Relaxed structures: I4/mmm Pt2Si(112) on R-3m KNdS2(10-14)

3 cells of Pt2Si(112) on 2 of KNdS2(10-14), with [11-1] along [1-210]; the film is strained by +4.6% and +2.4% in the plane and −3.6% along its normal. The learned potential PET-MAD placed the film on the substrate, for up to three pairs of terminations. DFT then relaxed up to 6 Å on each side of the interface, with the rest of the substrate held and the rest of the film rigid, and the same atoms of each slab alone.

The interface (12 K, 12 Nd, 36 Pt, 24 S and 18 Si atoms), relaxed in r2SCAN+rVV10:
102
Lattice="4.1721 0 0 0 17.4747 0 0 0 40.96" pbc="T T F"
S 0.002 1.05 6.66
K 2.09 7.376 6.718
S 0.002 9.787 6.66
K 2.09 16.113 6.718
Nd 2.086 2.894 6.918
Nd 2.086 11.632 6.918
S 0.001 4.919 6.958
S 0.001 13.656 6.958
S 2.085 3.065 9.728
S 2.085 11.803 9.728
K 4.171 0.676 9.842
Nd 4.17 5.086 9.828
K 4.171 9.413 9.842
Nd 4.17 13.823 9.828
S 2.082 7.044 9.987
S 2.082 15.781 9.987
S 0 5.183 12.762
S 0 13.92 12.762
K 2.086 2.761 12.919
Nd 2.086 7.129 12.919
K 2.086 11.498 12.919
Nd 2.086 15.867 12.919
S 0 0.339 13.076
S 0 9.076 13.076
S 2.086 7.175 15.777
S 2.086 15.912 15.777
Nd 0 0.384 15.934
K 0 4.753 15.934
Nd 0 9.122 15.934
K 0 13.49 15.934
S 2.086 2.331 16.091
S 2.086 11.068 16.091
S 4.166 0.454 18.77
S 4.166 9.194 18.785
K 2.08 6.722 18.934
Nd 2.079 11.124 18.942
K 2.079 15.525 18.904
Nd 2.079 2.435 18.971
S 4.164 13.072 19.041
S 4.164 4.336 19.178
S 2.071 2.458 21.809
K 4.156 17.419 21.844
S 2.066 6.265 21.925
K 4.156 8.844 21.896
S 2.07 11.223 21.872
Nd 4.156 13.194 21.852
S 2.068 15.086 22.015
Nd 4.155 4.385 22.144
Pt 2.07 2.935 24.355
Pt 2.081 5.84 24.366
Pt 2.065 11.721 24.41
Pt 2.067 14.634 24.422
Si 4.146 1.449 24.608
Pt 2.058 0.212 24.695
Si 4.148 7.322 24.661
Pt 2.059 8.556 24.735
Si 4.153 13.169 24.723
Si 2.053 4.383 26.286
Pt 4.142 2.975 26.403
Pt 4.14 5.793 26.433
Si 2.055 10.272 26.37
Si 2.055 16.043 26.403
Pt 4.141 8.836 26.54
Pt 4.141 11.636 26.467
Pt 4.142 14.673 26.492
Pt 4.142 17.467 26.537
Pt 2.053 2.959 28.326
Pt 2.051 5.859 28.333
Pt 2.054 0.071 28.382
Si 4.14 1.522 28.376
Si 4.139 7.304 28.375
Pt 2.054 8.765 28.373
Pt 2.052 11.707 28.355
Si 4.139 13.148 28.38
Pt 2.052 14.592 28.37
Pt 4.136 0.027 30.293
Pt 4.137 2.978 30.292
Si 2.045 4.415 30.295
Pt 4.136 5.852 30.293
Pt 4.137 8.803 30.292
Si 2.045 10.24 30.295
Pt 4.136 11.677 30.293
Pt 4.137 14.627 30.292
Si 2.045 16.065 30.295
Pt 2.057 0.083 32.196
Pt 2.057 2.922 32.199
Pt 2.057 5.908 32.196
Pt 2.057 8.747 32.199
Pt 2.057 11.733 32.196
Pt 2.057 14.572 32.199
Si 4.141 1.506 32.285
Si 4.141 7.33 32.285
Si 4.141 13.155 32.285
Pt 4.142 3.06 34.054
Pt 4.142 5.775 34.052
Pt 4.142 8.885 34.054
Pt 4.142 11.6 34.052
Pt 4.142 14.71 34.054
Pt 4.142 17.424 34.052
Si 2.055 4.418 34.18
Si 2.055 10.243 34.18
Si 2.055 16.068 34.18

The strained slab of I4/mmm Pt2Si(112) alone (36 Pt and 18 Si atoms), relaxed in r2SCAN+rVV10:
54
Lattice="4.1721 0 0 0 17.4747 0 0 0 23.04" pbc="T T F"
Si 4.167 1.572 6.643
Si 4.167 7.397 6.643
Si 4.167 13.222 6.643
Pt 2.081 0.242 6.801
Pt 2.081 2.902 6.801
Pt 2.081 6.068 6.801
Pt 2.081 8.728 6.801
Pt 2.081 11.892 6.801
Pt 2.081 14.552 6.801
Pt 4.167 0.076 8.646
Pt 4.167 3.066 8.647
Si 2.081 4.484 8.562
Pt 4.167 5.901 8.646
Pt 4.167 8.892 8.647
Si 2.081 10.309 8.563
Pt 4.167 11.726 8.646
Pt 4.168 14.716 8.647
Si 2.082 16.134 8.563
Pt 2.081 0.128 10.549
Si 4.168 1.571 10.535
Pt 2.082 3.015 10.549
Pt 2.081 5.953 10.549
Si 4.168 7.396 10.535
Pt 2.082 8.84 10.549
Pt 2.081 11.778 10.549
Si 4.168 13.221 10.535
Pt 2.082 14.665 10.549
Pt 4.167 0.096 12.483
Pt 4.168 3.046 12.483
Si 2.076 4.484 12.485
Pt 4.167 5.921 12.483
Pt 4.168 8.871 12.483
Si 2.076 10.309 12.485
Pt 4.167 11.746 12.483
Pt 4.168 14.696 12.483
Si 2.076 16.134 12.485
Pt 2.088 0.152 14.387
Pt 2.088 2.991 14.389
Pt 2.088 5.977 14.387
Pt 2.088 8.816 14.389
Pt 2.088 11.802 14.387
Pt 2.088 14.641 14.389
Si 0 1.574 14.475
Si 0 7.399 14.475
Si 0 13.224 14.475
Pt 0.001 0.019 16.242
Pt 0.001 3.129 16.244
Pt 0.001 5.844 16.242
Pt 0.001 8.954 16.244
Pt 0.001 11.668 16.242
Pt 0.001 14.779 16.244
Si 2.087 4.487 16.371
Si 2.087 10.312 16.371
Si 2.087 16.137 16.371
